Relaxed surfaces of Si2Mn3V3 (R3m)

Miller indices refer to the conventional cell with roughly a = 4.1 Å, c = 19.9 Å. A slab's termination, or an adsorbate's site, needn't be the most stable one. Unless it was free, the lattice is the bulk crystal's, which may come from another functional.

A (01-18) slab (18 Mn, 12 Si and 18 V atoms, net moment 33.5 μB), relaxed in r2SCAN with the first 16 atoms held:
48
Lattice="4.0539 0 0 0 11.4714 0 0 0 24.7671" pbc="T T F"
Mn 2.027 10.025 11.341
Si 0 11.456 11.338
V 2.027 1.44 11.367
V 0 2.897 11.401
Mn 2.027 4.328 11.396
Si 0 5.759 11.393
Mn 2.027 7.181 11.375
V 0 8.602 11.358
V 2.027 0.032 13.43
Mn 0 1.462 13.425
Si 2.027 2.894 13.422
Mn 0 4.315 13.404
V 2.027 5.737 13.387
Mn 0 7.159 13.37
Si 2.027 8.591 13.366
V 0 10.046 13.396
Mn 2.027 1.404 7.244
Mn 2.027 4.286 7.244
V 2.027 7.173 7.199
V 0 2.834 7.275
Si 0 5.734 7.314
Mn 2.027 10.074 7.298
Si 0 11.463 7.3
V 0 8.661 7.371
Mn 0 1.426 9.319
Si 2.027 2.86 9.321
V 0 4.306 9.349
V 2.027 5.796 9.336
Si 2.027 8.591 9.337
Mn 0 10.022 9.341
V 2.027 11.469 9.328
Mn 0 7.217 9.354
Si 0 0.025 15.433
Mn 2.027 1.443 15.439
Mn 2.027 4.301 15.419
Si 0 5.698 15.434
V 2.027 7.171 15.418
V 0 8.638 15.444
Mn 2.027 10.081 15.443
V 0 2.911 15.463
Si 2.027 2.872 17.447
V 2.027 5.76 17.435
V 2.027 0.018 17.484
Mn 0 1.432 17.501
Mn 0 7.206 17.488
Si 2.027 8.61 17.481
Mn 0 10.056 17.537
V 0 4.278 17.569

A (11-20) slab (18 Mn, 12 Si and 18 V atoms, net moment 35.1 μB), relaxed in r2SCAN:
48
Lattice="7.0216 0 0 2.3405 6.6289 0 0 0 24.6948" pbc="T T F"
Si 0.012 0.009 7.249
Mn 4.667 0.796 7.162
V 2.378 4.154 7.158
Mn 4.702 5.795 7.191
V 2.313 1.649 7.274
Mn 7.004 2.458 7.253
Si 4.671 3.27 7.278
V 7.046 4.938 7.266
Mn 1.176 0.834 9.324
V 5.825 1.628 9.291
Mn 3.485 2.438 9.319
Si 1.187 3.313 9.282
V 5.853 4.128 9.292
V 3.494 4.964 9.277
Mn 8.199 5.807 9.3
Si 5.861 6.626 9.298
Si 7.012 0.014 11.348
Mn 4.68 0.823 11.33
V 2.341 1.638 11.347
Mn 7.024 2.443 11.335
Si 4.691 3.269 11.333
V 2.348 4.129 11.335
V 7.021 4.989 11.323
Mn 4.677 5.822 11.331
Si 3.501 0.014 13.346
V 5.852 1.638 13.348
Mn 1.169 0.823 13.364
Mn 3.513 2.443 13.36
Si 1.18 3.269 13.361
V 5.859 4.129 13.36
V 3.511 4.989 13.372
Mn 8.188 5.822 13.364
Mn 4.687 0.834 15.371
V 2.314 1.628 15.404
Mn 6.996 2.438 15.376
Si 4.698 3.313 15.413
V 2.342 4.128 15.403
V 7.005 4.964 15.417
Mn 4.689 5.807 15.395
Si 2.35 6.626 15.397
Si 3.523 0.009 17.446
V 5.824 1.649 17.42
Mn 3.493 2.458 17.442
Si 1.16 3.27 17.417
V 3.535 4.938 17.429
Mn 1.156 0.796 17.533
V 5.888 4.154 17.537
Mn 8.213 5.795 17.504

A (0001) slab (6 Mn, 4 Si and 6 V atoms, net moment 9.7 μB), relaxed in r2SCAN with the first 6 atoms held:
16
Lattice="4.0539 0 0 -2.027 3.5108 0 0 0 26.9483" pbc="T T F"
Mn 0 2.341 11.35
Si 0 0 12.174
V 2.027 1.17 13.039
V 0 2.341 13.909
Mn 0 0 14.731
Si 2.027 1.17 15.556
V 0 0 7.324
Mn 2.027 1.17 8.173
Si 0 2.341 8.831
Mn 0 0 9.677
V 2.027 1.17 10.563
Mn 0 2.341 16.353
V 0 0 17.232
Mn 2.027 1.17 18.001
Si 0 2.341 18.784
V 0 0 19.682

A (10-14) slab (12 Mn, 8 Si and 12 V atoms, net moment 25.4 μB), relaxed in r2SCAN with the first 16 atoms held:
32
Lattice="4.0539 0 0 0 8.1151 0 0 0 24.6395" pbc="T T F"
V 2.027 6.106 10.148
Si 0 0.012 10.153
V 2.027 2.005 10.178
Si 0 4.014 10.193
Mn 2.027 0.013 11.585
Mn 0 2.021 11.6
Mn 2.027 4.016 11.624
V 0 6.071 11.605
V 0 0.016 13.016
Si 2.027 2.037 13.021
V 0 4.031 13.046
Si 2.027 6.039 13.06
Mn 0 2.038 14.453
Mn 2.027 4.046 14.468
Mn 0 6.041 14.492
V 2.027 8.096 14.473
V 0 4.051 7.174
Si 2.027 6.069 7.241
V 0 8.099 7.165
Si 2.027 2.026 7.251
Mn 2.027 0.009 8.651
Mn 0 1.996 8.689
V 2.027 4.034 8.663
Mn 0 6.096 8.667
Si 0 0.013 15.96
V 2.027 2.04 15.976
Si 0 4.02 15.951
V 2.027 6.049 15.967
V 0 2.04 17.515
Mn 2.027 8.087 17.538
Mn 2.027 4.071 17.561
Mn 0 6.071 17.553

A (01-15) slab (12 Mn, 8 Si and 12 V atoms, net moment 20.7 μB), relaxed in r2SCAN with the first 12 atoms held:
32
Lattice="4.0539 0 0 2.027 8.842 0 0 0 24.7455" pbc="T T F"
Mn 2.027 0.49 10.587
V 2.027 7.941 10.92
V 4.054 6.514 11.222
Si 2.027 5.091 11.527
Mn 4.054 3.699 11.859
V 2.027 2.319 12.201
Mn 4.054 0.939 12.544
Si 4.054 8.401 12.888
Mn 2.027 7.008 13.219
V 4.054 5.617 13.552
V 2.027 4.191 13.854
Si 4.054 2.768 14.159
Mn 4.054 5.622 7.323
Si 2.027 4.18 7.658
Mn 4.054 2.808 7.9
V 2.027 1.435 8.335
V 2.027 8.771 8.494
Si 4.054 7.453 8.97
Mn 2.027 6.063 9.21
V 4.054 4.634 9.574
Mn 2.027 3.216 9.928
Si 4.054 1.819 10.245
Mn 2.027 1.41 14.5
V 4.054 0.067 14.866
Mn 4.054 7.441 15.218
Si 2.027 6.032 15.518
Mn 4.054 4.671 15.766
V 2.027 3.352 16.128
V 4.054 1.901 16.626
Si 2.027 0.488 16.787
Mn 2.027 7.915 17.122
V 4.054 6.35 17.369
